Relaxed point defects in TbCuW2O8 (P-1)

Each is one defect in a periodic cell, named by the atoms that it adds and removes. Nearby atoms may have rearranged, and its site needn't be the most stable one. Unless it was free, the lattice is the bulk crystal's, which may come from another functional.

Cu in place of one O atom (Cu9O63Tb8W16, charge +3), loosely relaxed in r2SCAN:
96
Lattice="7.0945 -7.2313 -0.0018 -0.5415 -1.0973 -11.703 10.1492 3.1111 -5.8593" pbc="T T T"
Cu 11.408 -0.447 -17.226
O 8.047 1.512 -16.42
O 12.08 -2.01 -16.144
W 13.284 -5.402 -15.913
O 14.099 -4 -14.906
O 10.079 0.41 -14.676
O 5.968 0.6 -14.647
Tb 6.657 -1.766 -14.409
O 9.097 -2.271 -14.237
W 9.922 -0.858 -13.486
O 4.651 -1.545 -13.252
O 11.621 -1.542 -13.289
Cu 13.699 -4.888 -13.187
O 11.118 -4.289 -13.127
O 7.979 -0.193 -13.076
O 8.465 -5.153 -13.039
O 13.481 -2.981 -12.263
O 6.593 -2.926 -12.231
Cu 11.849 -5.897 -12.075
O 10.217 -6.998 -11.804
W 4.83 -3.124 -11.829
W 11.67 -3.125 -11.818
O 10.043 0.196 -11.792
W 8.288 -6.183 -11.602
O 2.85 -2.363 -11.625
O 9.794 -2.343 -11.603
Cu 15.099 -3.603 -11.502
W 8.024 0.712 -11.415
Cu 8.144 -3.524 -11.259
O 6.514 -6.342 -11.204
O 6.255 0.738 -11.059
O 8.729 2.165 -10.592
O 4.893 -1.579 -10.517
O 11.883 -1.531 -10.502
O 4.635 -4.212 -10.423
O 11.559 -4.173 -10.409
O 8.925 -5.074 -10.276
O 1.317 -0.535 -10.172
O 8.205 -0.639 -10.122
W 3.058 -1.212 -9.979
W 10.126 -1.196 -9.92
Tb 6.391 -7.575 -9.232
O 3.76 0.211 -9.096
O 10.595 0.294 -9.074
Tb 6.129 -0.451 -8.923
O 6.838 -2.762 -8.756
O 13.841 -2.73 -8.814
O 2.882 -2.496 -8.792
O 9.91 -2.467 -8.744
Tb 3.552 -4.784 -8.554
O 12.954 -5.427 -8.451
O 5.939 -5.473 -8.427
Tb 10.494 -4.854 -8.435
W 6.672 -4.041 -7.563
W 13.67 -3.991 -7.611
O 8.415 -4.716 -7.412
O 15.42 -4.673 -7.431
O 7.773 -7.416 -7.25
O 7.84 -0.116 -7.296
O 12.145 -0.998 -7.202
O 5.081 -1.028 -7.1
O 4.828 -3.671 -7.003
O 11.848 -3.642 -7.001
O 10.29 -6.176 -6.379
O 10.279 1.14 -6.366
Cu 1.533 -1.697 -6.194
Cu 8.521 -1.685 -6.216
W 8.524 -6.284 -5.978
O 13.925 -2.837 -5.956
W 8.522 1.003 -6.003
O 6.91 -2.87 -5.943
W 11.947 -2.023 -5.751
O 6.499 1.774 -5.751
O 6.585 -5.465 -5.744
W 4.918 -2.115 -5.695
Cu 4.871 0.618 -5.483
O 3.158 -2.236 -5.293
O 10.19 -2.154 -5.34
O 8.685 -4.674 -4.705
O 8.288 -0.017 -4.555
O 1.243 -0.068 -4.523
O 5.574 -0.987 -4.39
O 5.107 -3.674 -4.295
O 12.12 -3.565 -4.283
W 6.872 -4.293 -4.115
Tb 10.001 -3.446 -3.264
O 7.593 -2.854 -3.274
Tb 3.149 -3.456 -3.153
O 10.677 -5.785 -2.935
O 6.692 -5.564 -2.914
O 2.699 -1.271 -2.6
Tb 0.28 -0.59 -2.557
W 3.432 0.152 -1.753
O 4.734 -3.141 -1.453
O 8.703 -6.699 -1.155
Cu 5.375 -4.742 -0.363

Cu in place of one O atom (Cu9O63Tb8W16, charge -1), loosely relaxed in r2SCAN:
96
Lattice="7.0945 -7.2313 -0.0018 -0.5415 -1.0973 -11.703 10.1492 3.1111 -5.8593" pbc="T T T"
Cu 11.356 -0.461 -17.167
O 8.053 1.526 -16.409
O 12.07 -2.033 -16.149
W 13.309 -5.344 -15.83
O 14.037 -3.926 -14.97
O 10.022 0.357 -14.787
O 6.031 0.601 -14.647
Tb 6.654 -1.752 -14.346
Tb 13.652 -1.745 -14.321
O 9.083 -2.41 -14.213
W 9.859 -0.865 -13.527
O 11.548 -1.592 -13.351
O 4.597 -1.576 -13.272
O 11.09 -4.245 -13.191
O 15.504 -5.195 -13.011
O 7.998 -0.52 -12.955
O 8.474 -4.988 -12.82
O 6.509 -3.022 -12.283
O 13.516 -2.904 -12.316
Cu 11.788 -5.792 -12.146
Cu 8.939 -2.991 -12.086
O 10.124 0.164 -11.904
O 10.19 -7.019 -11.795
W 4.778 -3.171 -11.843
W 11.708 -3.128 -11.788
W 8.229 -6.246 -11.562
O 2.806 -2.376 -11.621
W 8.09 0.985 -11.55
Cu 15.052 -3.508 -11.371
O 6.466 -6.329 -11.186
O 6.316 0.923 -11.217
O 4.885 -1.573 -10.554
O 12.027 -1.531 -10.646
O 4.618 -4.201 -10.382
O 11.564 -4.225 -10.388
O 8.769 2.231 -10.335
W 10.099 -1.404 -10.204
O 1.283 -0.629 -10.168
O 8.295 -0.445 -10.212
O 8.866 -5.27 -10.131
W 3.052 -1.23 -9.97
Cu 8.113 -3.47 -9.922
O 10.783 0.215 -9.305
Tb 6.262 -0.384 -9.104
O 3.762 0.187 -9.093
Tb 6.322 -7.666 -9.04
O 9.915 -2.584 -8.899
O 13.827 -2.716 -8.764
O 2.879 -2.514 -8.782
O 6.862 -2.678 -8.746
Tb 10.365 2.271 -8.607
Tb 10.573 -4.88 -8.464
O 6.009 -5.458 -8.441
O 12.972 -5.438 -8.447
W 6.706 -4.053 -7.554
W 13.698 -4.004 -7.585
O 15.444 -4.654 -7.422
O 8.499 -4.634 -7.365
O 7.983 -7.326 -7.303
O 7.856 -0.093 -7.282
O 5.213 -1.008 -7.182
O 12.098 -1.025 -7.189
O 11.848 -3.656 -7.001
O 4.872 -3.625 -7.048
O 10.267 1.138 -6.378
O 10.389 -6.117 -6.336
Cu 1.529 -1.691 -6.242
Cu 8.533 -1.654 -6.209
W 8.62 -6.22 -5.969
O 13.908 -2.831 -5.953
W 8.509 1.021 -5.969
O 6.94 -2.844 -5.942
O 6.633 -5.419 -5.801
O 6.537 1.807 -5.759
W 11.928 -2.054 -5.743
W 4.968 -2.049 -5.749
Cu 4.944 0.617 -5.468
O 3.205 -2.129 -5.386
O 10.17 -2.181 -5.309
O 8.693 -4.647 -4.672
O 1.303 -0.032 -4.54
O 8.309 -0.016 -4.522
O 5.623 -0.943 -4.417
O 5.09 -3.622 -4.324
O 12.088 -3.62 -4.308
W 6.84 -4.273 -4.121
Tb 2.95 -3.451 -3.236
Tb 10.033 -3.476 -3.2
O 7.565 -2.866 -3.236
O 6.661 -5.566 -2.958
O 10.645 -5.779 -2.917
O 2.67 -1.265 -2.592
W 3.382 0.16 -1.731
O 4.631 -3.186 -1.437
O 8.642 -6.665 -1.184
Cu 5.346 -4.732 -0.349

Cu in place of one O atom (Cu9O63Tb8W16, charge -3), loosely relaxed in r2SCAN:
96
Lattice="7.0945 -7.2313 -0.0018 -0.5415 -1.0973 -11.703 10.1492 3.1111 -5.8593" pbc="T T T"
Cu 11.321 -0.444 -17.217
O 8.076 1.552 -16.453
O 12.036 -1.946 -16.132
W 13.33 -5.405 -15.858
O 14.028 -3.823 -14.95
O 5.918 0.487 -14.727
O 9.919 0.467 -14.574
Tb 6.724 -1.771 -14.377
Tb 13.557 -1.675 -14.349
O 9.094 -2.382 -14.242
W 9.73 -0.834 -13.399
Cu 14.244 -4.925 -13.349
O 11.519 -1.591 -13.284
O 4.647 -1.603 -13.238
O 8.441 -5.192 -13.052
O 11.142 -4.334 -13.132
O 7.89 -0.601 -12.811
Cu 12.079 -5.799 -12.277
O 6.542 -3.073 -12.173
O 13.488 -2.878 -12.235
W 11.716 -3.067 -11.858
O 10.209 -7.009 -11.807
W 4.774 -3.168 -11.821
O 10.003 0.225 -11.719
W 8.254 -6.223 -11.606
Cu 15.355 -3.719 -11.636
O 2.803 -2.368 -11.622
O 9.769 -2.344 -11.579
W 8.012 0.989 -11.509
Cu 8.171 -3.537 -11.264
O 6.479 -6.352 -11.215
O 6.234 0.707 -11.059
O 4.864 -1.611 -10.496
O 11.854 -1.506 -10.532
O 4.54 -4.214 -10.38
O 11.559 -4.113 -10.403
O 8.902 -5.107 -10.282
O 8.789 2.131 -10.277
O 1.275 -0.556 -10.18
W 3.044 -1.196 -9.985
O 8.246 -0.643 -10.048
W 10.015 -1.179 -9.93
Tb 6.335 -7.621 -9.147
O 3.719 0.234 -9.107
O 10.754 0.259 -9.068
Tb 6.215 -0.387 -9.026
O 6.874 -2.743 -8.78
O 2.819 -2.46 -8.78
O 9.888 -2.493 -8.755
O 13.835 -2.694 -8.743
O 6.04 -5.448 -8.489
Tb 10.551 -4.793 -8.526
Tb 10.373 2.433 -8.508
O 12.909 -5.444 -8.441
W 6.699 -4.028 -7.594
W 13.647 -3.999 -7.58
O 15.412 -4.681 -7.464
O 8.473 -4.657 -7.41
O 7.917 -7.34 -7.297
O 7.812 -0.131 -7.284
O 5.124 -1.047 -7.168
O 4.855 -3.66 -7.056
O 12.169 -1.017 -7.143
O 11.816 -3.65 -7
O 10.264 1.207 -6.409
O 10.375 -6.121 -6.345
Cu 8.545 -1.68 -6.268
Cu 1.46 -1.706 -6.174
W 8.608 -6.222 -5.987
W 8.499 1.027 -6
O 6.91 -2.865 -5.943
O 13.902 -2.851 -5.926
O 6.632 -5.444 -5.795
O 6.544 1.787 -5.801
W 4.928 -2.092 -5.73
W 11.922 -2.067 -5.678
O 3.161 -2.2 -5.364
Cu 4.903 0.626 -5.409
O 10.145 -2.18 -5.329
O 8.697 -4.632 -4.692
O 1.293 -0.046 -4.547
O 8.297 -0.022 -4.54
O 5.594 -0.969 -4.422
O 5.076 -3.654 -4.317
O 12.091 -3.522 -4.268
W 6.85 -4.286 -4.136
Tb 3.017 -3.5 -3.179
Tb 10.062 -3.404 -3.198
O 7.516 -2.86 -3.239
O 6.68 -5.582 -2.962
O 10.688 -5.805 -2.926
O 2.732 -1.29 -2.608
W 3.424 0.145 -1.732
O 4.675 -3.187 -1.442
O 8.675 -6.717 -1.19
Cu 5.327 -4.746 -0.324

Cu in place of one O atom (Cu9O63Tb8W16, charge +2, atomic moments summing to 0.9 μB), loosely relaxed in r2SCAN:
96
Lattice="7.0945 -7.2313 -0.0018 -0.5415 -1.0973 -11.703 10.1492 3.1111 -5.8593" pbc="T T T"
Cu 11.4 -0.447 -17.208
O 8.044 1.538 -16.42
O 12.054 -2.017 -16.14
W 13.279 -5.382 -15.911
O 14.042 -3.953 -14.934
O 9.972 0.433 -14.606
O 6.014 0.619 -14.634
Tb 6.666 -1.78 -14.377
O 9.134 -2.314 -14.297
W 9.84 -0.885 -13.45
O 4.65 -1.568 -13.252
O 11.591 -1.507 -13.266
Cu 14.022 -4.975 -13.232
O 11.146 -4.262 -13.13
O 8.474 -5.154 -13.043
O 7.958 -0.461 -12.93
O 13.501 -2.969 -12.265
O 6.555 -3.012 -12.23
Cu 11.948 -5.858 -12.116
O 10.247 -6.982 -11.815
W 4.792 -3.157 -11.836
W 11.705 -3.091 -11.82
O 9.98 0.268 -11.782
W 8.298 -6.186 -11.607
O 2.833 -2.355 -11.631
O 9.787 -2.334 -11.626
Cu 15.156 -3.642 -11.481
W 7.999 0.887 -11.473
Cu 8.148 -3.501 -11.266
O 6.522 -6.333 -11.213
O 6.266 0.73 -10.983
O 4.89 -1.6 -10.516
O 11.843 -1.515 -10.538
O 4.589 -4.224 -10.414
O 11.582 -4.172 -10.426
O 8.72 2.162 -10.382
O 8.929 -5.069 -10.286
O 8.21 -0.678 -10.152
O 1.322 -0.536 -10.186
W 3.076 -1.2 -9.981
W 10.031 -1.183 -9.936
Tb 6.411 -7.586 -9.216
O 3.76 0.223 -9.097
O 10.636 0.271 -9.078
Tb 6.186 -0.461 -8.957
O 6.84 -2.777 -8.764
O 13.83 -2.733 -8.82
O 2.868 -2.479 -8.793
O 9.893 -2.482 -8.767
Tb 3.505 -4.77 -8.529
Tb 10.502 -4.831 -8.468
O 5.943 -5.48 -8.432
O 12.955 -5.432 -8.44
W 6.664 -4.049 -7.567
W 13.669 -3.995 -7.612
O 8.419 -4.703 -7.41
O 15.423 -4.658 -7.417
O 7.815 -7.389 -7.264
O 7.852 -0.107 -7.287
O 12.133 -1 -7.202
O 5.105 -1.025 -7.115
O 4.827 -3.664 -7.009
O 11.844 -3.641 -7.011
O 10.31 -6.156 -6.381
O 10.277 1.151 -6.351
Cu 1.492 -1.709 -6.172
Cu 8.511 -1.679 -6.211
W 8.549 -6.263 -5.984
O 13.913 -2.832 -5.959
W 8.519 1.017 -5.989
O 6.906 -2.871 -5.942
W 11.935 -2.027 -5.757
O 6.502 1.782 -5.753
O 6.583 -5.465 -5.747
W 4.923 -2.098 -5.702
Cu 4.881 0.615 -5.485
O 10.177 -2.163 -5.353
O 3.159 -2.212 -5.319
O 8.679 -4.664 -4.704
O 1.258 -0.057 -4.532
O 8.279 -0.001 -4.54
O 5.578 -0.974 -4.394
O 5.095 -3.664 -4.295
O 12.101 -3.586 -4.302
W 6.86 -4.286 -4.117
Tb 10.017 -3.45 -3.254
O 7.583 -2.858 -3.265
Tb 3.079 -3.469 -3.195
O 10.696 -5.792 -2.94
O 6.687 -5.566 -2.924
O 2.708 -1.272 -2.61
Tb 0.267 -0.622 -2.593
W 3.434 0.151 -1.753
O 4.687 -3.17 -1.454
O 8.708 -6.695 -1.171
Cu 5.378 -4.753 -0.369

Cu in place of one O atom (Cu9O63Tb8W16, charge -2, atomic moments summing to 1 μB), loosely relaxed in r2SCAN:
96
Lattice="7.0945 -7.2313 -0.0018 -0.5415 -1.0973 -11.703 10.1492 3.1111 -5.8593" pbc="T T T"
Cu 11.331 -0.451 -17.236
O 8.08 1.541 -16.456
O 12.031 -1.958 -16.145
W 13.317 -5.404 -15.876
O 14.036 -3.845 -14.949
O 5.976 0.527 -14.693
O 9.941 0.478 -14.578
Tb 6.737 -1.758 -14.334
Tb 13.563 -1.689 -14.337
O 9.072 -2.389 -14.25
W 9.743 -0.833 -13.412
Cu 14.23 -4.928 -13.327
O 11.532 -1.615 -13.292
O 4.644 -1.606 -13.234
O 8.439 -5.199 -13.051
O 11.134 -4.341 -13.126
O 7.902 -0.575 -12.801
Cu 12.038 -5.798 -12.23
O 6.533 -3.079 -12.174
O 13.497 -2.884 -12.22
W 11.722 -3.073 -11.863
O 10.202 -7.018 -11.803
W 4.767 -3.182 -11.818
O 10.02 0.237 -11.72
W 8.255 -6.226 -11.609
Cu 15.326 -3.701 -11.629
O 2.799 -2.375 -11.62
O 9.776 -2.345 -11.583
W 8.011 0.992 -11.469
Cu 8.171 -3.537 -11.276
O 6.484 -6.353 -11.216
O 6.213 0.699 -11.052
O 4.853 -1.621 -10.495
O 11.86 -1.506 -10.532
O 4.539 -4.223 -10.377
O 11.556 -4.112 -10.4
O 8.894 -5.109 -10.285
O 8.783 2.153 -10.267
O 1.273 -0.568 -10.186
W 3.041 -1.2 -9.976
O 8.243 -0.661 -10.046
W 10.021 -1.174 -9.939
Tb 6.343 -7.624 -9.144
O 3.708 0.229 -9.097
O 10.741 0.26 -9.067
Tb 6.21 -0.408 -9.044
O 6.869 -2.749 -8.782
O 13.83 -2.709 -8.756
O 2.821 -2.471 -8.78
O 9.893 -2.485 -8.76
O 6.057 -5.455 -8.487
O 12.935 -5.429 -8.46
Tb 10.532 -4.782 -8.534
Tb 10.383 2.441 -8.513
W 6.695 -4.032 -7.594
W 13.656 -4.009 -7.591
O 15.42 -4.652 -7.446
O 8.475 -4.645 -7.4
O 7.918 -7.339 -7.287
O 7.825 -0.105 -7.293
O 5.126 -1.046 -7.172
O 12.169 -1.041 -7.157
O 4.858 -3.662 -7.048
O 11.83 -3.65 -7.011
O 10.367 -6.118 -6.363
O 10.253 1.176 -6.409
Cu 8.523 -1.666 -6.267
Cu 1.462 -1.702 -6.161
W 8.604 -6.217 -5.988
W 8.495 1.021 -5.989
O 6.916 -2.859 -5.944
O 13.903 -2.859 -5.937
O 6.634 -5.435 -5.789
O 6.531 1.777 -5.821
W 4.937 -2.083 -5.731
W 11.915 -2.062 -5.687
O 3.173 -2.185 -5.362
O 10.141 -2.147 -5.352
Cu 4.904 0.617 -5.448
O 8.694 -4.631 -4.684
O 1.3 -0.031 -4.545
O 8.292 -0.008 -4.538
O 5.595 -0.964 -4.422
O 5.081 -3.659 -4.325
O 12.058 -3.513 -4.285
W 6.854 -4.277 -4.132
Tb 3.022 -3.502 -3.194
Tb 10.062 -3.388 -3.193
O 7.512 -2.858 -3.24
O 6.679 -5.57 -2.953
O 10.702 -5.817 -2.925
O 2.728 -1.289 -2.61
W 3.428 0.137 -1.732
O 4.669 -3.196 -1.44
O 8.677 -6.722 -1.195
Cu 5.331 -4.75 -0.32

Cu in place of one Tb atom (Cu9O64Tb7W16, charge -2), loosely relaxed in r2SCAN:
96
Lattice="7.0945 -7.2313 -0.0018 -0.5415 -1.0973 -11.703 10.1492 3.1111 -5.8593" pbc="T T T"
Cu 11.266 -0.429 -17.113
O 15.094 -5.683 -16.415
O 12.001 -2.016 -16.136
W 13.356 -5.309 -15.81
O 13.739 -3.869 -14.866
O 10.14 0.165 -14.744
O 6.026 0.596 -14.659
O 9.146 -2.443 -14.309
Tb 6.66 -1.723 -14.345
Tb 13.686 -1.701 -14.346
W 9.879 -1.013 -13.475
O 4.61 -1.587 -13.257
O 11.648 -1.62 -13.238
O 15.544 -5.162 -13.132
O 11.153 -4.279 -13.143
O 8.527 -5.202 -13.002
O 8.047 -0.567 -12.942
O 6.519 -3.024 -12.211
Cu 11.813 -5.875 -12.103
O 13.548 -3.049 -12.148
O 10.107 0.208 -11.856
O 10.195 -7.042 -11.796
W 11.783 -3.171 -11.814
W 4.753 -3.14 -11.823
W 8.177 1.054 -11.696
W 8.169 -6.234 -11.559
O 2.776 -2.379 -11.604
O 9.799 -2.381 -11.621
O 6.419 -6.195 -11.455
Cu 8.199 -3.566 -11.409
Cu 15.212 -3.532 -11.351
O 6.406 0.924 -11.299
O 4.859 -1.556 -10.549
O 11.857 -1.564 -10.541
O 4.526 -4.185 -10.396
O 11.524 -4.203 -10.376
O 8.825 2.129 -10.328
O 8.806 -5.109 -10.233
O 8.262 -0.552 -10.195
O 1.227 -0.566 -10.138
W 2.99 -1.178 -9.986
W 10.005 -1.191 -9.998
Tb 6.214 -0.407 -9.096
O 3.734 0.232 -9.111
O 10.722 0.239 -9.136
O 13.826 -2.723 -8.766
O 2.857 -2.476 -8.796
O 9.828 -2.463 -8.799
O 6.829 -2.728 -8.74
Cu -0.255 -0.916 -8.674
O 12.971 -5.45 -8.5
O 5.897 -5.389 -8.477
Tb 10.449 -4.826 -8.5
Tb 10.364 2.434 -8.502
W 6.655 -4.065 -7.592
W 13.633 -4.029 -7.593
O 8.437 -4.673 -7.396
O 15.413 -4.625 -7.434
O 7.813 -0.077 -7.291
O 8.081 -7.399 -7.223
O 5.151 -1.036 -7.187
O 12.125 -1.036 -7.177
O 11.801 -3.642 -7.075
O 4.83 -3.655 -6.976
O 10.213 1.175 -6.386
O 10.381 -6.05 -6.336
Cu 1.579 -1.76 -6.191
Cu 8.49 -1.639 -6.236
W 8.612 -6.209 -5.956
O 13.868 -2.84 -5.952
W 8.449 1.059 -5.963
O 6.899 -2.844 -5.916
O 6.644 -5.436 -5.766
O 6.488 1.814 -5.812
W 4.966 -2.056 -5.728
W 11.904 -2.067 -5.723
O 10.134 -2.168 -5.364
Cu 4.9 0.619 -5.439
O 3.205 -2.193 -5.301
O 8.694 -4.59 -4.664
O 1.317 0.02 -4.483
O 8.272 0.003 -4.525
O 12.046 -3.662 -4.389
O 5.615 -0.928 -4.411
O 5.089 -3.636 -4.287
W 6.861 -4.245 -4.113
Tb 3.031 -3.499 -3.203
Tb 10.077 -3.507 -3.212
O 7.517 -2.833 -3.201
O 6.683 -5.558 -2.954
O 10.662 -5.836 -2.931
O 2.686 -1.308 -2.58
W 3.377 0.133 -1.718
O 4.624 -3.146 -1.447
O 8.645 -6.734 -1.168
Cu 5.253 -4.742 -0.419

Cu in place of one W atom (Cu9O64Tb8W15, charge -5), loosely relaxed in r2SCAN:
96
Lattice="7.0945 -7.2313 -0.0018 -0.5415 -1.0973 -11.703 10.1492 3.1111 -5.8593" pbc="T T T"
Cu 11.378 -0.492 -17.233
O 7.957 1.4 -16.303
O 12.021 -2.048 -16.13
W 13.248 -5.352 -15.801
O 13.891 -3.917 -14.931
O 10.048 0.349 -14.658
O 5.965 0.566 -14.635
O 9.213 -2.331 -14.354
Tb 6.62 -1.78 -14.321
W 9.884 -0.923 -13.462
O 11.306 -4.112 -13.276
O 4.604 -1.712 -13.341
O 11.685 -1.477 -13.252
O 15.416 -5.12 -13.076
O 8.033 -0.541 -12.92
O 8.723 -4.939 -12.831
Cu 7.353 -6.09 -12.27
O 6.544 -3.022 -12.302
O 13.574 -2.951 -12.134
Cu 11.195 -5.523 -11.888
W 4.821 -3.138 -11.869
W 11.801 -3.057 -11.844
O 3.259 0.024 -11.795
O 10.09 0.285 -11.83
O 9.872 -2.294 -11.652
O 2.791 -2.404 -11.623
W 8.108 1.059 -11.641
Cu 15.304 -3.496 -11.512
O 6.038 -6.736 -11.165
O 6.369 0.96 -11.24
Cu 8.466 -4.494 -11.052
O 4.949 -1.592 -10.602
O 11.899 -1.507 -10.516
O 4.587 -4.156 -10.394
O 11.5 -4.151 -10.392
O 8.762 2.154 -10.305
O 8.263 -0.529 -10.202
W 2.997 -1.155 -10.047
W 10.022 -1.166 -10.023
O 1.297 -0.669 -10.032
Tb 6.356 -7.539 -9.26
O 8.244 -4.642 -9.246
O 3.771 0.28 -9.181
Tb 6.167 -0.402 -9.148
O 10.71 0.258 -9.13
O 2.996 -2.489 -8.85
O 9.869 -2.412 -8.799
O 13.836 -2.734 -8.737
O 6.819 -2.567 -8.656
O 12.989 -5.444 -8.481
Tb 3.61 -4.752 -8.532
Tb 10.402 -4.81 -8.468
Tb 10.392 2.405 -8.501
O 5.92 -5.472 -8.412
W 6.985 -4.101 -7.795
W 13.648 -4.032 -7.568
O 15.42 -4.653 -7.383
O 8.046 -7.261 -7.278
O 7.822 -0.086 -7.306
O 12.126 -1.052 -7.19
O 5.172 -0.99 -7.207
O 4.998 -3.658 -7.104
O 11.787 -3.67 -7.057
O 8.696 -4.501 -6.978
O 10.46 -6.165 -6.296
O 10.226 1.131 -6.329
Cu 1.567 -1.68 -6.248
Cu 8.488 -1.655 -6.243
O 6.981 -2.919 -5.989
W 8.454 1.001 -5.955
W 8.694 -6.228 -5.907
O 13.839 -2.886 -5.927
W 5.008 -2.154 -5.865
O 6.726 -5.448 -5.815
O 6.488 1.778 -5.772
W 11.904 -2.081 -5.727
O 3.238 -2.248 -5.449
O 10.142 -2.161 -5.385
Cu 4.953 0.535 -5.376
O 8.727 -4.737 -4.491
O 5.668 -1.07 -4.48
O 1.305 -0.1 -4.511
O 8.244 -0.086 -4.541
O 5.093 -3.7 -4.357
O 12.016 -3.668 -4.343
W 6.866 -4.288 -4.162
Tb 3.091 -3.439 -3.189
O 7.536 -2.874 -3.236
O 6.604 -5.598 -3.007
Tb 9.994 -3.503 -3.035
O 10.721 -5.812 -2.921
O 2.742 -1.358 -2.61
W 3.324 0.178 -1.696
O 4.631 -3.231 -1.451
O 8.636 -6.748 -1.348
Cu 5.418 -4.683 -0.522

Cu in place of one W atom (Cu9O64Tb8W15, charge -4, atomic moments summing to 1 μB), loosely relaxed in r2SCAN:
96
Lattice="7.0945 -7.2313 -0.0018 -0.5415 -1.0973 -11.703 10.1492 3.1111 -5.8593" pbc="T T T"
Cu 11.373 -0.488 -17.227
O 7.967 1.411 -16.307
O 12.026 -2.041 -16.128
W 13.257 -5.356 -15.8
O 13.911 -3.917 -14.937
O 10.043 0.349 -14.645
O 5.976 0.567 -14.634
O 9.2 -2.333 -14.346
Tb 6.636 -1.782 -14.333
W 9.877 -0.925 -13.452
O 11.282 -4.095 -13.297
O 4.607 -1.703 -13.344
O 11.676 -1.486 -13.239
O 15.41 -5.134 -13.064
O 8.693 -4.936 -12.853
O 8.032 -0.553 -12.905
O 6.549 -3.045 -12.288
Cu 7.46 -6.151 -12.207
O 13.565 -2.986 -12.129
Cu 11.022 -5.467 -11.91
W 4.818 -3.13 -11.859
W 11.793 -3.069 -11.846
O 3.248 0.02 -11.798
O 10.096 0.268 -11.821
O 2.792 -2.401 -11.625
O 9.852 -2.317 -11.631
W 8.118 1.049 -11.624
Cu 15.283 -3.513 -11.457
O 6.11 -6.748 -11.175
O 6.391 0.944 -11.206
Cu 8.395 -4.329 -11.119
O 4.941 -1.599 -10.606
O 11.901 -1.525 -10.519
O 4.591 -4.188 -10.412
O 11.472 -4.176 -10.406
O 8.779 2.148 -10.291
O 8.278 -0.535 -10.182
W 2.988 -1.156 -10.042
W 10.033 -1.169 -10.006
O 1.289 -0.661 -10.035
O 8.25 -4.61 -9.303
Tb 6.36 -7.571 -9.208
Tb 6.169 -0.388 -9.15
O 3.767 0.276 -9.183
O 10.737 0.257 -9.131
O 2.99 -2.494 -8.853
O 9.885 -2.407 -8.775
O 13.835 -2.726 -8.747
O 6.808 -2.564 -8.684
O 12.983 -5.432 -8.48
Tb 3.604 -4.761 -8.525
Tb 10.406 -4.811 -8.459
Tb 10.388 2.406 -8.501
O 5.933 -5.475 -8.424
W 6.968 -4.087 -7.811
W 13.651 -4.023 -7.576
O 15.42 -4.645 -7.385
O 8.022 -7.285 -7.276
O 7.821 -0.078 -7.308
O 5.165 -0.996 -7.216
O 12.129 -1.042 -7.19
O 5 -3.667 -7.111
O 8.667 -4.526 -7.017
O 11.799 -3.66 -7.048
O 10.444 -6.166 -6.314
Cu 1.576 -1.692 -6.257
O 10.228 1.135 -6.339
Cu 8.489 -1.651 -6.238
O 6.983 -2.92 -6.012
W 8.458 1.007 -5.962
W 8.68 -6.243 -5.913
O 13.856 -2.86 -5.933
W 5.011 -2.154 -5.869
O 6.715 -5.464 -5.796
O 6.491 1.791 -5.771
W 11.91 -2.068 -5.729
O 3.242 -2.258 -5.444
O 10.148 -2.162 -5.369
Cu 4.956 0.534 -5.41
O 8.735 -4.737 -4.513
O 5.673 -1.066 -4.491
O 1.317 -0.104 -4.509
O 8.251 -0.078 -4.547
O 5.103 -3.698 -4.356
O 12.03 -3.658 -4.344
W 6.87 -4.296 -4.162
O 7.555 -2.868 -3.264
Tb 3.097 -3.444 -3.193
Tb 10.003 -3.483 -3.094
O 6.625 -5.582 -2.981
O 10.737 -5.808 -2.92
O 2.733 -1.341 -2.589
W 3.344 0.177 -1.704
O 4.647 -3.238 -1.434
O 8.631 -6.719 -1.346
Cu 5.394 -4.718 -0.435
